Relaxed surfaces of Ir3Ge2 (Cmcm)

Miller indices refer to the conventional cell with roughly a = 3.1 Å, b = 12.8 Å, c = 7.9 Å. A slab's termination, or an adsorbate's site, needn't be the most stable one. Unless it was free, the lattice is the bulk crystal's, which may come from another functional.

A (130) slab with C added as an adsorbate (1 C, 16 Ge and 24 Ir atoms), relaxed in r2SCAN with the first 20 atoms held:
41
Lattice="7.7764 0 0 0 7.7911 0 0 0 23.6159" pbc="T T F"
Ir 5.388 5.843 6.271
Ge 0.899 1.948 6.544
Ge 4.295 0.16 6.672
Ge 4.295 3.736 6.672
Ir 6.733 0.47 7.006
Ir 6.733 3.426 7.006
Ir 1.791 4.348 7.06
Ge 7.619 5.843 7.089
Ir 1.791 7.339 7.06
Ir 3.024 1.948 7.801
Ir 3.73 5.843 8.377
Ge 7.001 1.948 8.962
Ge 2.511 0.006 9.335
Ir 4.968 0.496 9.27
Ir 4.968 3.4 9.27
Ge 2.511 3.89 9.335
Ir 7.76 4.413 9.398
Ir 7.76 7.274 9.398
Ge 5.744 5.843 9.758
Ir 1.219 1.948 10.322
Ir 1.936 5.844 10.816
Ge 5.17 1.948 11.349
Ir 3.173 0.521 11.677
Ir 3.173 3.375 11.676
Ge 0.649 3.949 11.793
Ge 0.646 7.738 11.791
Ir 5.961 4.395 11.881
Ir 5.959 7.292 11.882
Ge 3.921 5.844 12.215
Ir 7.252 1.949 12.624
Ir 0.145 5.845 13.429
Ge 3.391 1.949 14.009
Ir 1.299 0.524 14.129
Ir 1.294 3.375 14.133
Ir 4.068 4.316 14.148
Ir 4.067 7.371 14.148
C 0.03 1.945 14.608
Ge 6.405 4.318 14.593
Ge 6.403 7.366 14.596
Ge 2.254 5.843 14.71
Ir 5.836 1.947 14.875

A (130) slab with C added as an adsorbate (1 C, 16 Ge and 24 Ir atoms), relaxed in r2SCAN with the first 20 atoms held:
41
Lattice="7.7764 0 0 0 7.7911 0 0 0 23.6159" pbc="T T F"
Ir 5.388 5.843 6.271
Ge 0.899 1.948 6.544
Ge 4.295 0.16 6.672
Ge 4.295 3.736 6.672
Ir 6.733 0.47 7.006
Ir 6.733 3.426 7.006
Ir 1.791 4.348 7.06
Ge 7.619 5.843 7.089
Ir 1.791 7.339 7.06
Ir 3.024 1.948 7.801
Ir 3.73 5.843 8.377
Ge 7.001 1.948 8.962
Ge 2.511 0.006 9.335
Ir 4.968 0.496 9.27
Ir 4.968 3.4 9.27
Ge 2.511 3.89 9.335
Ir 7.76 4.413 9.398
Ir 7.76 7.274 9.398
Ge 5.744 5.843 9.758
Ir 1.219 1.948 10.322
Ir 1.918 5.848 10.812
Ge 5.185 1.973 11.356
Ir 3.18 0.534 11.689
Ir 3.149 3.397 11.707
Ge 0.633 3.927 11.804
Ir 5.957 7.303 11.85
Ge 0.648 7.76 11.771
Ir 5.936 4.403 11.88
Ge 3.917 5.878 12.191
Ir 7.244 1.928 12.668
Ir 0.135 5.828 13.343
Ir 1.39 0.436 14.044
Ge 3.372 1.953 13.997
Ir 1.303 3.343 14.144
Ir 3.985 4.385 14.146
Ir 4.24 7.439 14.15
Ge 6.651 7.788 14.415
Ge 2.238 5.96 14.637
Ge 6.202 4.816 14.663
Ir 5.797 2.232 14.917
C 7.523 2.866 14.975

A (130) slab (16 Ge and 24 Ir atoms), relaxed in r2SCAN with the first 20 atoms held:
40
Lattice="7.7764 0 0 0 7.7911 0 0 0 23.6159" pbc="T T F"
Ir 5.388 5.843 6.271
Ge 0.899 1.948 6.544
Ge 4.295 0.16 6.672
Ge 4.295 3.736 6.672
Ir 6.733 0.47 7.006
Ir 6.733 3.426 7.006
Ir 1.791 4.348 7.06
Ge 7.619 5.843 7.089
Ir 1.791 7.339 7.06
Ir 3.024 1.948 7.801
Ir 3.73 5.843 8.377
Ge 7.001 1.948 8.962
Ge 2.511 0.006 9.335
Ir 4.968 0.496 9.27
Ir 4.968 3.4 9.27
Ge 2.511 3.89 9.335
Ir 7.76 4.413 9.398
Ir 7.76 7.274 9.398
Ge 5.744 5.843 9.758
Ir 1.219 1.948 10.322
Ir 1.925 5.843 10.795
Ge 5.176 1.948 11.359
Ir 3.159 0.518 11.719
Ir 3.159 3.378 11.719
Ge 0.631 3.902 11.779
Ir 5.95 4.391 11.846
Ir 5.95 7.296 11.846
Ge 0.631 7.785 11.779
Ge 3.919 5.843 12.154
Ir 7.189 1.948 12.74
Ir 0.121 5.843 13.31
Ge 3.301 1.948 14.035
Ir 1.351 0.454 14.053
Ir 1.351 3.441 14.053
Ir 4.188 4.363 14.11
Ir 4.188 7.324 14.11
Ge 6.626 4.056 14.443
Ge 6.626 7.63 14.443
Ge 2.246 5.843 14.567
Ir 5.533 1.948 14.849

A (130) slab with CH3 added as an adsorbate (1 C, 16 Ge, 3 H and 24 Ir atoms), relaxed in r2SCAN with the first 20 atoms held:
44
Lattice="7.7764 0 0 0 7.7911 0 0 0 23.6159" pbc="T T F"
Ir 5.388 5.843 6.271
Ge 0.899 1.948 6.544
Ge 4.295 0.16 6.672
Ge 4.295 3.736 6.672
Ir 6.733 0.47 7.006
Ir 6.733 3.426 7.006
Ir 1.791 4.348 7.06
Ge 7.619 5.843 7.089
Ir 1.791 7.339 7.06
Ir 3.024 1.948 7.801
Ir 3.73 5.843 8.377
Ge 7.001 1.948 8.962
Ge 2.511 0.006 9.335
Ir 4.968 0.496 9.27
Ir 4.968 3.4 9.27
Ge 2.511 3.89 9.335
Ir 7.76 4.413 9.398
Ir 7.76 7.274 9.398
Ge 5.744 5.843 9.758
Ir 1.219 1.948 10.322
Ir 1.924 5.843 10.792
Ge 5.178 1.948 11.381
Ir 3.149 0.522 11.719
Ir 3.148 3.374 11.719
Ge 0.615 3.914 11.775
Ge 0.616 7.773 11.775
Ir 5.933 4.384 11.861
Ir 5.933 7.303 11.86
Ge 3.91 5.844 12.151
Ir 7.19 1.947 12.778
Ir 0.083 5.843 13.318
Ir 1.328 0.432 14.055
Ge 3.232 1.948 14.066
Ir 1.328 3.464 14.055
Ir 4.159 4.343 14.094
Ir 4.159 7.345 14.094
Ge 6.608 3.967 14.411
Ge 6.609 7.719 14.412
Ge 2.226 5.844 14.562
Ir 5.39 1.948 15.021
C 4.922 1.952 17.032
H 4.36 1.062 17.315
H 4.36 2.842 17.313
H 5.885 1.952 17.552

A (130) slab with CH3 added as an adsorbate (1 C, 16 Ge, 3 H and 24 Ir atoms), relaxed in r2SCAN with the first 20 atoms held:
44
Lattice="7.7764 0 0 0 7.7911 0 0 0 23.6159" pbc="T T F"
Ir 5.388 5.843 6.271
Ge 0.899 1.948 6.544
Ge 4.295 0.16 6.672
Ge 4.295 3.736 6.672
Ir 6.733 0.47 7.006
Ir 6.733 3.426 7.006
Ir 1.791 4.348 7.06
Ge 7.619 5.843 7.089
Ir 1.791 7.339 7.06
Ir 3.024 1.948 7.801
Ir 3.73 5.843 8.377
Ge 7.001 1.948 8.962
Ge 2.511 0.006 9.335
Ir 4.968 0.496 9.27
Ir 4.968 3.4 9.27
Ge 2.511 3.89 9.335
Ir 7.76 4.413 9.398
Ir 7.76 7.274 9.398
Ge 5.744 5.843 9.758
Ir 1.219 1.948 10.322
Ir 1.928 5.841 10.801
Ge 5.186 1.946 11.361
Ir 3.17 0.507 11.701
Ir 3.18 3.395 11.696
Ge 0.632 3.886 11.775
Ge 0.629 7.782 11.77
Ir 5.934 4.382 11.861
Ir 5.94 7.284 11.857
Ge 3.917 5.814 12.204
Ir 7.169 1.919 12.79
Ir 0.097 5.851 13.298
Ge 3.284 1.886 13.912
Ir 1.385 3.453 14.035
Ir 1.333 0.427 14.058
Ir 4.15 7.31 14.123
Ir 4.194 4.259 14.259
Ge 6.71 3.967 14.353
Ge 6.596 7.676 14.435
Ge 2.225 5.843 14.535
Ir 5.47 1.979 14.944
C 4.274 3.6 16.28
H 4.725 2.54 16.555
H 3.264 3.463 16.665
H 4.858 4.26 16.917

A (130) slab with CO added as an adsorbate (1 C, 16 Ge, 24 Ir and 1 O atoms), relaxed in r2SCAN with the first 20 atoms held:
42
Lattice="7.7764 0 0 0 7.7911 0 0 0 23.6159" pbc="T T F"
Ir 5.388 5.843 6.271
Ge 0.899 1.948 6.544
Ge 4.295 0.16 6.672
Ge 4.295 3.736 6.672
Ir 6.733 0.47 7.006
Ir 6.733 3.426 7.006
Ir 1.791 4.348 7.06
Ge 7.619 5.843 7.089
Ir 1.791 7.339 7.06
Ir 3.024 1.948 7.801
Ir 3.73 5.843 8.377
Ge 7.001 1.948 8.962
Ge 2.511 0.006 9.335
Ir 4.968 0.496 9.27
Ir 4.968 3.4 9.27
Ge 2.511 3.89 9.335
Ir 7.76 4.413 9.398
Ir 7.76 7.274 9.398
Ge 5.744 5.843 9.758
Ir 1.219 1.948 10.322
Ir 1.918 5.843 10.797
Ge 5.177 1.948 11.371
Ir 3.151 0.518 11.716
Ir 3.151 3.378 11.716
Ge 0.614 3.901 11.776
Ge 0.614 7.786 11.776
Ir 5.931 4.385 11.857
Ir 5.931 7.301 11.857
Ge 3.905 5.843 12.16
Ir 7.152 1.948 12.822
Ir 0.088 5.843 13.313
Ir 1.342 0.43 14.049
Ge 3.251 1.948 13.994
Ir 1.342 3.466 14.049
Ir 4.161 4.372 14.109
Ir 4.161 7.315 14.109
Ge 6.619 4.003 14.41
Ge 6.619 7.684 14.41
Ge 2.214 5.843 14.586
Ir 5.439 1.948 15.015
C 4.764 1.948 16.733
O 4.394 1.948 17.82

A (130) slab with H added as an adsorbate (16 Ge, 1 H and 24 Ir atoms), relaxed in r2SCAN with the first 20 atoms held:
41
Lattice="7.7764 0 0 0 7.7911 0 0 0 23.6159" pbc="T T F"
Ir 5.388 5.843 6.271
Ge 0.899 1.948 6.544
Ge 4.295 0.16 6.672
Ge 4.295 3.736 6.672
Ir 6.733 0.47 7.006
Ir 6.733 3.426 7.006
Ir 1.791 4.348 7.06
Ge 7.619 5.843 7.089
Ir 1.791 7.339 7.06
Ir 3.024 1.948 7.801
Ir 3.73 5.843 8.377
Ge 7.001 1.948 8.962
Ge 2.511 0.006 9.335
Ir 4.968 0.496 9.27
Ir 4.968 3.4 9.27
Ge 2.511 3.89 9.335
Ir 7.76 4.413 9.398
Ir 7.76 7.274 9.398
Ge 5.744 5.843 9.758
Ir 1.219 1.948 10.322
Ir 1.927 5.843 10.8
Ge 5.191 1.948 11.343
Ir 3.176 0.507 11.691
Ir 3.176 3.388 11.691
Ge 0.653 0.01 11.801
Ge 0.653 3.885 11.801
Ir 5.97 4.399 11.848
Ir 5.97 7.288 11.848
Ge 3.925 5.843 12.178
Ir 7.173 1.948 12.742
Ir 0.159 5.843 13.326
Ge 3.314 1.948 13.9
Ir 1.305 0.47 14.147
Ir 1.305 3.426 14.148
Ir 4.159 4.36 14.13
Ir 4.159 7.327 14.13
Ge 6.589 4.09 14.446
Ge 6.589 7.597 14.446
Ge 2.252 5.844 14.629
Ir 5.506 1.948 14.823
H 0.951 1.948 15.065

A (130) slab with H added as an adsorbate (16 Ge, 1 H and 24 Ir atoms), relaxed in r2SCAN with the first 20 atoms held:
41
Lattice="7.7764 0 0 0 7.7911 0 0 0 23.6159" pbc="T T F"
Ir 5.388 5.843 6.271
Ge 0.899 1.948 6.544
Ge 4.295 0.16 6.672
Ge 4.295 3.736 6.672
Ir 6.733 0.47 7.006
Ir 6.733 3.426 7.006
Ir 1.791 4.348 7.06
Ge 7.619 5.843 7.089
Ir 1.791 7.339 7.06
Ir 3.024 1.948 7.801
Ir 3.73 5.843 8.377
Ge 7.001 1.948 8.962
Ge 2.511 0.006 9.335
Ir 4.968 0.496 9.27
Ir 4.968 3.4 9.27
Ge 2.511 3.89 9.335
Ir 7.76 4.413 9.398
Ir 7.76 7.274 9.398
Ge 5.744 5.843 9.758
Ir 1.219 1.948 10.322
Ir 1.928 5.841 10.795
Ge 5.194 1.944 11.367
Ir 3.171 0.521 11.7
Ir 3.203 3.381 11.691
Ge 0.66 3.886 11.783
Ir 5.95 7.287 11.846
Ge 0.642 7.782 11.776
Ir 5.948 4.387 11.85
Ge 3.922 5.816 12.175
Ir 7.208 1.941 12.738
Ir 0.116 5.842 13.291
Ge 3.331 1.946 14.048
Ir 1.354 0.471 14.055
Ir 1.376 3.449 14.06
Ir 4.156 7.324 14.09
Ir 4.222 4.323 14.211
Ge 6.673 4.008 14.413
Ge 6.608 7.599 14.42
Ge 2.234 5.856 14.53
Ir 5.581 1.912 14.868
H 4.342 4.576 15.773

A (130) slab with O added as an adsorbate (16 Ge, 24 Ir and 1 O atoms), relaxed in r2SCAN with the first 20 atoms held:
41
Lattice="7.7764 0 0 0 7.7911 0 0 0 23.6159" pbc="T T F"
Ir 5.388 5.843 6.271
Ge 0.899 1.948 6.544
Ge 4.295 0.16 6.672
Ge 4.295 3.736 6.672
Ir 6.733 0.47 7.006
Ir 6.733 3.426 7.006
Ir 1.791 4.348 7.06
Ge 7.619 5.843 7.089
Ir 1.791 7.339 7.06
Ir 3.024 1.948 7.801
Ir 3.73 5.843 8.377
Ge 7.001 1.948 8.962
Ge 2.511 0.006 9.335
Ir 4.968 0.496 9.27
Ir 4.968 3.4 9.27
Ge 2.511 3.89 9.335
Ir 7.76 4.413 9.398
Ir 7.76 7.274 9.398
Ge 5.744 5.843 9.758
Ir 1.219 1.948 10.322
Ir 1.921 5.843 10.812
Ge 5.154 1.964 11.344
Ir 3.166 0.521 11.712
Ir 3.135 3.387 11.747
Ge 0.635 3.912 11.803
Ir 5.945 7.297 11.837
Ge 0.638 7.784 11.758
Ir 5.946 4.387 11.863
Ge 3.921 5.857 12.187
Ir 7.201 1.934 12.655
Ir 0.153 5.846 13.302
Ir 1.378 0.469 14.029
Ge 3.32 1.972 14.022
Ir 1.275 3.356 14.08
Ir 4.225 7.404 14.132
Ir 4.046 4.413 14.179
Ge 6.666 7.744 14.389
Ge 6.319 4.732 14.635
Ge 2.213 5.939 14.628
Ir 5.63 2.083 14.744
O 7.249 3.318 15.343

A (130) slab with O added as an adsorbate (16 Ge, 24 Ir and 1 O atoms), relaxed in r2SCAN with the first 20 atoms held:
41
Lattice="7.7764 0 0 0 7.7911 0 0 0 23.6159" pbc="T T F"
Ir 5.388 5.843 6.271
Ge 0.899 1.948 6.544
Ge 4.295 0.16 6.672
Ge 4.295 3.736 6.672
Ir 6.733 0.47 7.006
Ir 6.733 3.426 7.006
Ir 1.791 4.348 7.06
Ge 7.619 5.843 7.089
Ir 1.791 7.339 7.06
Ir 3.024 1.948 7.801
Ir 3.73 5.843 8.377
Ge 7.001 1.948 8.962
Ge 2.511 0.006 9.335
Ir 4.968 0.496 9.27
Ir 4.968 3.4 9.27
Ge 2.511 3.89 9.335
Ir 7.76 4.413 9.398
Ir 7.76 7.274 9.398
Ge 5.744 5.843 9.758
Ir 1.219 1.948 10.322
Ir 1.932 5.843 10.805
Ge 5.188 1.948 11.362
Ir 3.17 0.512 11.69
Ir 3.17 3.384 11.69
Ge 0.64 3.898 11.791
Ir 5.962 4.389 11.848
Ir 5.961 7.299 11.847
Ge 0.64 7.789 11.791
Ge 3.932 5.843 12.176
Ir 7.142 1.948 12.824
Ir 0.11 5.844 13.299
Ge 3.197 1.949 13.911
Ir 1.328 0.413 14.081
Ir 1.327 3.482 14.081
Ir 4.231 4.308 14.106
Ir 4.231 7.377 14.105
Ge 6.642 3.936 14.407
Ge 6.643 7.747 14.408
Ge 2.267 5.845 14.565
Ir 5.278 1.947 15.196
O 5.28 1.931 16.915

A (130) slab with C added as an adsorbate (1 C, 12 Ge and 18 Ir atoms), relaxed in RPBE with the first 16 atoms held:
31
Lattice="7.8813 0 0 0 7.8875 0 0 0 21.2614" pbc="T T F"
Ir 5.458 5.916 6.231
Ge 0.892 1.972 6.584
Ge 4.338 0.155 6.692
Ge 4.338 3.789 6.692
Ge 7.709 5.916 7.044
Ir 6.817 0.479 7.068
Ir 6.817 3.465 7.068
Ir 1.771 4.387 7.052
Ir 1.771 7.445 7.052
Ir 3.059 1.972 7.841
Ir 3.717 5.916 8.328
Ge 7.054 1.972 9.098
Ir 4.982 0.52 9.285
Ir 4.982 3.424 9.285
Ge 2.467 0 9.381
Ge 2.467 3.944 9.381
Ir 7.836 4.473 9.517
Ir 7.835 7.358 9.517
Ge 5.743 5.915 9.739
Ir 1.269 1.972 10.31
Ir 1.935 5.916 10.991
Ge 5.237 1.973 11.705
Ir 3.115 0.528 11.792
Ir 3.112 3.417 11.794
Ir 5.901 4.376 11.758
Ir 5.9 7.455 11.757
Ge 0.407 4.377 12.208
Ge 0.405 7.456 12.209
C 1.847 1.971 12.306
Ge 4.059 5.916 12.31
Ir 7.738 1.973 12.593

A (130) slab (12 Ge and 18 Ir atoms), relaxed in RPBE with the first 16 atoms held:
30
Lattice="7.8813 0 0 0 7.8875 0 0 0 21.2614" pbc="T T F"
Ir 5.458 5.916 6.231
Ge 0.892 1.972 6.584
Ge 4.338 0.155 6.692
Ge 4.338 3.789 6.692
Ge 7.709 5.916 7.044
Ir 6.817 0.479 7.068
Ir 6.817 3.465 7.068
Ir 1.771 4.387 7.052
Ir 1.771 7.445 7.052
Ir 3.059 1.972 7.841
Ir 3.717 5.916 8.328
Ge 7.054 1.972 9.098
Ir 4.982 0.52 9.285
Ir 4.982 3.424 9.285
Ge 2.467 0 9.381
Ge 2.467 3.944 9.381
Ir 7.832 4.465 9.479
Ir 7.832 7.366 9.479
Ge 5.76 5.916 9.665
Ir 1.213 1.972 10.437
Ir 1.879 5.916 10.919
Ir 3.165 0.445 11.707
Ge 5.109 1.972 11.719
Ir 3.164 3.499 11.707
Ir 6.002 4.424 11.697
Ir 6.002 7.406 11.697
Ge 0.597 4.101 12.073
Ge 0.597 7.73 12.074
Ge 4.043 5.916 12.178
Ir 7.36 1.972 12.536

A (130) slab with N added as an adsorbate (16 Ge, 24 Ir and 1 N atoms), relaxed in r2SCAN with the first 20 atoms held:
41
Lattice="7.7764 0 0 0 7.7911 0 0 0 23.6159" pbc="T T F"
Ir 5.388 5.843 6.271
Ge 0.899 1.948 6.544
Ge 4.295 0.16 6.672
Ge 4.295 3.736 6.672
Ir 6.733 0.47 7.006
Ir 6.733 3.426 7.006
Ir 1.791 4.348 7.06
Ge 7.619 5.843 7.089
Ir 1.791 7.339 7.06
Ir 3.024 1.948 7.801
Ir 3.73 5.843 8.377
Ge 7.001 1.948 8.962
Ge 2.511 0.006 9.335
Ir 4.968 0.496 9.27
Ir 4.968 3.4 9.27
Ge 2.511 3.89 9.335
Ir 7.76 4.413 9.398
Ir 7.76 7.274 9.398
Ge 5.744 5.843 9.758
Ir 1.219 1.948 10.322
Ir 1.919 5.842 10.818
Ge 5.16 1.97 11.348
Ir 3.167 0.526 11.697
Ir 3.116 3.385 11.755
Ge 0.621 3.925 11.803
Ir 5.95 7.3 11.847
Ge 0.646 7.773 11.756
Ir 5.932 4.4 11.878
Ge 3.915 5.856 12.197
Ir 7.228 1.927 12.649
Ir 0.144 5.847 13.304
Ir 1.359 0.452 14.04
Ge 3.324 1.944 14.015
Ir 4.211 7.411 14.139
Ir 1.207 3.341 14.159
Ir 4.031 4.348 14.178
Ge 6.635 7.787 14.385
Ge 2.228 5.94 14.624
Ge 6.251 4.897 14.727
Ir 5.764 2.195 14.82
N 7.329 3.21 15.134

A (130) slab with N added as an adsorbate (16 Ge, 24 Ir and 1 N atoms), relaxed in r2SCAN with the first 20 atoms held:
41
Lattice="7.7764 0 0 0 7.7911 0 0 0 23.6159" pbc="T T F"
Ir 5.388 5.843 6.271
Ge 0.899 1.948 6.544
Ge 4.295 0.16 6.672
Ge 4.295 3.736 6.672
Ir 6.733 0.47 7.006
Ir 6.733 3.426 7.006
Ir 1.791 4.348 7.06
Ge 7.619 5.843 7.089
Ir 1.791 7.339 7.06
Ir 3.024 1.948 7.801
Ir 3.73 5.843 8.377
Ge 7.001 1.948 8.962
Ge 2.511 0.006 9.335
Ir 4.968 0.496 9.27
Ir 4.968 3.4 9.27
Ge 2.511 3.89 9.335
Ir 7.76 4.413 9.398
Ir 7.76 7.274 9.398
Ge 5.744 5.843 9.758
Ir 1.219 1.948 10.322
Ir 1.925 5.843 10.801
Ge 5.192 1.948 11.379
Ir 3.168 0.519 11.684
Ir 3.168 3.376 11.685
Ge 0.632 3.9 11.785
Ir 5.943 4.381 11.847
Ir 5.943 7.305 11.847
Ge 0.632 7.787 11.785
Ge 3.917 5.843 12.185
Ir 7.164 1.948 12.834
Ir 0.089 5.843 13.297
Ge 3.19 1.948 13.975
Ir 1.32 0.404 14.074
Ir 1.319 3.492 14.074
Ir 4.185 4.309 14.111
Ir 4.185 7.377 14.111
Ge 6.617 3.971 14.391
Ge 6.617 7.715 14.391
Ge 2.245 5.843 14.576
Ir 5.347 1.948 15.186
N 5.407 1.947 16.841

A (130) slab with N added as an adsorbate (16 Ge, 24 Ir and 1 N atoms), relaxed in r2SCAN with the first 20 atoms held:
41
Lattice="7.7764 0 0 0 7.7911 0 0 0 23.6159" pbc="T T F"
Ir 5.388 5.843 6.271
Ge 0.899 1.948 6.544
Ge 4.295 0.16 6.672
Ge 4.295 3.736 6.672
Ir 6.733 0.47 7.006
Ir 6.733 3.426 7.006
Ir 1.791 4.348 7.06
Ge 7.619 5.843 7.089
Ir 1.791 7.339 7.06
Ir 3.024 1.948 7.801
Ir 3.73 5.843 8.377
Ge 7.001 1.948 8.962
Ge 2.511 0.006 9.335
Ir 4.968 0.496 9.27
Ir 4.968 3.4 9.27
Ge 2.511 3.89 9.335
Ir 7.76 4.413 9.398
Ir 7.76 7.274 9.398
Ge 5.744 5.843 9.758
Ir 1.219 1.948 10.322
Ir 1.928 5.843 10.81
Ge 5.179 1.948 11.342
Ir 3.174 0.513 11.674
Ir 3.174 3.382 11.674
Ge 0.649 3.954 11.799
Ge 0.649 7.733 11.799
Ir 5.958 4.393 11.897
Ir 5.958 7.294 11.897
Ge 3.917 5.843 12.202
Ir 7.26 1.948 12.648
Ir 0.112 5.843 13.455
Ge 3.433 1.948 13.976
Ir 1.331 0.543 14.124
Ir 1.331 3.352 14.124
Ir 4.022 4.338 14.146
Ir 4.022 7.348 14.146
N 0.069 1.948 14.622
Ge 6.335 4.351 14.619
Ge 6.335 7.336 14.619
Ge 2.205 5.843 14.715
Ir 5.799 1.948 14.826

A (130) slab with H added as an adsorbate (12 Ge, 1 H and 18 Ir atoms), relaxed in RPBE with the first 16 atoms held:
31
Lattice="7.8813 0 0 0 7.8875 0 0 0 21.2614" pbc="T T F"
Ir 5.458 5.916 6.231
Ge 0.892 1.972 6.584
Ge 4.338 0.155 6.692
Ge 4.338 3.789 6.692
Ge 7.709 5.916 7.044
Ir 6.817 0.479 7.068
Ir 6.817 3.465 7.068
Ir 1.771 4.387 7.052
Ir 1.771 7.445 7.052
Ir 3.059 1.972 7.841
Ir 3.717 5.916 8.328
Ge 7.054 1.972 9.098
Ir 4.982 0.52 9.285
Ir 4.982 3.424 9.285
Ge 2.467 0 9.381
Ge 2.467 3.944 9.381
Ir 7.821 4.458 9.509
Ir 7.821 7.374 9.51
Ge 5.754 5.915 9.672
Ir 1.237 1.972 10.481
Ir 1.889 5.916 10.931
Ir 3.18 0.463 11.719
Ir 3.179 3.483 11.719
Ir 5.968 4.373 11.679
Ir 5.968 7.458 11.679
Ge 0.593 4.082 12.048
Ge 0.594 7.749 12.049
Ge 4.053 5.916 12.159
Ge 5.004 1.973 12.327
Ir 7.319 1.972 12.576
H 7.089 1.972 14.15

A (130) slab with H added as an adsorbate (12 Ge, 1 H and 18 Ir atoms), relaxed in RPBE with the first 16 atoms held:
31
Lattice="7.8813 0 0 0 7.8875 0 0 0 21.2614" pbc="T T F"
Ir 5.458 5.916 6.231
Ge 0.892 1.972 6.584
Ge 4.338 0.155 6.692
Ge 4.338 3.789 6.692
Ge 7.709 5.916 7.044
Ir 6.817 0.479 7.068
Ir 6.817 3.465 7.068
Ir 1.771 4.387 7.052
Ir 1.771 7.445 7.052
Ir 3.059 1.972 7.841
Ir 3.717 5.916 8.328
Ge 7.054 1.972 9.098
Ir 4.982 0.52 9.285
Ir 4.982 3.424 9.285
Ge 2.467 0 9.381
Ge 2.467 3.944 9.381
Ir 7.84 4.476 9.473
Ir 7.84 7.355 9.473
Ge 5.755 5.916 9.689
Ir 1.191 1.972 10.421
Ir 1.911 5.916 10.94
Ge 5.111 1.972 11.541
Ir 5.968 4.429 11.719
Ir 5.968 7.402 11.719
Ir 3.102 0.47 11.79
Ir 3.102 3.474 11.79
Ge 0.556 4.123 12.068
Ge 0.556 7.708 12.068
Ge 4.039 5.916 12.247
Ir 7.308 1.972 12.503
H 2.767 1.972 12.715

A (130) slab with H2O added as an adsorbate (16 Ge, 2 H, 24 Ir and 1 O atoms), relaxed in r2SCAN with the first 20 atoms held:
43
Lattice="7.7764 0 0 0 7.7911 0 0 0 23.6159" pbc="T T F"
Ir 5.388 5.843 6.271
Ge 0.899 1.948 6.544
Ge 4.295 0.16 6.672
Ge 4.295 3.736 6.672
Ir 6.733 0.47 7.006
Ir 6.733 3.426 7.006
Ir 1.791 4.348 7.06
Ge 7.619 5.843 7.089
Ir 1.791 7.339 7.06
Ir 3.024 1.948 7.801
Ir 3.73 5.843 8.377
Ge 7.001 1.948 8.962
Ge 2.511 0.006 9.335
Ir 4.968 0.496 9.27
Ir 4.968 3.4 9.27
Ge 2.511 3.89 9.335
Ir 7.76 4.413 9.398
Ir 7.76 7.274 9.398
Ge 5.744 5.843 9.758
Ir 1.219 1.948 10.322
Ir 1.92 5.843 10.792
Ge 5.191 1.948 11.361
Ir 3.163 0.512 11.708
Ir 3.162 3.384 11.708
Ge 0.626 0.003 11.788
Ge 0.626 3.893 11.788
Ir 5.943 4.391 11.857
Ir 5.943 7.296 11.857
Ge 3.912 5.843 12.149
Ir 7.159 1.948 12.812
Ir 0.107 5.844 13.311
Ge 3.293 1.948 13.91
Ir 1.358 0.436 14.073
Ir 1.358 3.46 14.073
Ir 4.172 4.381 14.112
Ir 4.172 7.306 14.112
Ge 6.624 3.999 14.413
Ge 6.624 7.688 14.413
Ge 2.227 5.844 14.589
Ir 5.454 1.948 14.951
H 3.707 1.189 16.815
H 3.72 2.726 16.816
O 4.3 1.953 16.89

A (130) slab with H2O added as an adsorbate (16 Ge, 2 H, 24 Ir and 1 O atoms), relaxed in r2SCAN with the first 20 atoms held:
43
Lattice="7.7764 0 0 0 7.7911 0 0 0 23.6159" pbc="T T F"
Ir 5.388 5.843 6.271
Ge 0.899 1.948 6.544
Ge 4.295 0.16 6.672
Ge 4.295 3.736 6.672
Ir 6.733 0.47 7.006
Ir 6.733 3.426 7.006
Ir 1.791 4.348 7.06
Ge 7.619 5.843 7.089
Ir 1.791 7.339 7.06
Ir 3.024 1.948 7.801
Ir 3.73 5.843 8.377
Ge 7.001 1.948 8.962
Ge 2.511 0.006 9.335
Ir 4.968 0.496 9.27
Ir 4.968 3.4 9.27
Ge 2.511 3.89 9.335
Ir 7.76 4.413 9.398
Ir 7.76 7.274 9.398
Ge 5.744 5.843 9.758
Ir 1.219 1.948 10.322
Ir 1.927 5.843 10.8
Ge 5.174 1.948 11.361
Ir 3.161 0.518 11.717
Ir 3.161 3.378 11.717
Ge 0.631 3.904 11.777
Ir 5.956 4.396 11.841
Ir 5.956 7.291 11.841
Ge 0.631 7.782 11.777
Ge 3.923 5.843 12.166
Ir 7.187 1.948 12.729
Ir 0.124 5.843 13.322
Ir 1.355 0.473 14.04
Ir 1.355 3.422 14.04
Ge 3.308 1.948 14.065
Ir 4.19 4.348 14.116
Ir 4.19 7.338 14.116
Ge 6.628 4.062 14.451
Ge 6.628 7.625 14.451
Ge 2.241 5.843 14.585
Ir 5.545 1.948 14.847
O 2.073 5.843 16.844
H 2.619 5.074 17.059
H 2.619 6.613 17.059

A (130) slab with NH3 added as an adsorbate (16 Ge, 3 H, 24 Ir and 1 N atoms), relaxed in r2SCAN with the first 20 atoms held:
44
Lattice="7.7764 0 0 0 7.7911 0 0 0 23.6159" pbc="T T F"
Ir 5.388 5.843 6.271
Ge 0.899 1.948 6.544
Ge 4.295 0.16 6.672
Ge 4.295 3.736 6.672
Ir 6.733 0.47 7.006
Ir 6.733 3.426 7.006
Ir 1.791 4.348 7.06
Ge 7.619 5.843 7.089
Ir 1.791 7.339 7.06
Ir 3.024 1.948 7.801
Ir 3.73 5.843 8.377
Ge 7.001 1.948 8.962
Ge 2.511 0.006 9.335
Ir 4.968 0.496 9.27
Ir 4.968 3.4 9.27
Ge 2.511 3.89 9.335
Ir 7.76 4.413 9.398
Ir 7.76 7.274 9.398
Ge 5.744 5.843 9.758
Ir 1.219 1.948 10.322
Ir 1.92 5.843 10.791
Ge 5.192 1.948 11.366
Ir 3.161 0.514 11.708
Ir 3.161 3.382 11.708
Ge 0.623 3.898 11.786
Ge 0.624 7.789 11.786
Ir 5.939 4.389 11.859
Ir 5.939 7.298 11.859
Ge 3.911 5.843 12.148
Ir 7.164 1.948 12.814
Ir 0.099 5.843 13.315
Ge 3.282 1.948 13.918
Ir 1.354 0.433 14.072
Ir 1.354 3.463 14.072
Ir 4.166 4.381 14.109
Ir 4.166 7.306 14.109
Ge 6.621 3.985 14.41
Ge 6.621 7.701 14.41
Ge 2.222 5.843 14.591
Ir 5.437 1.948 14.974
N 4.354 1.946 16.833
H 3.755 1.126 16.878
H 3.759 2.769 16.882
H 4.972 1.943 17.636
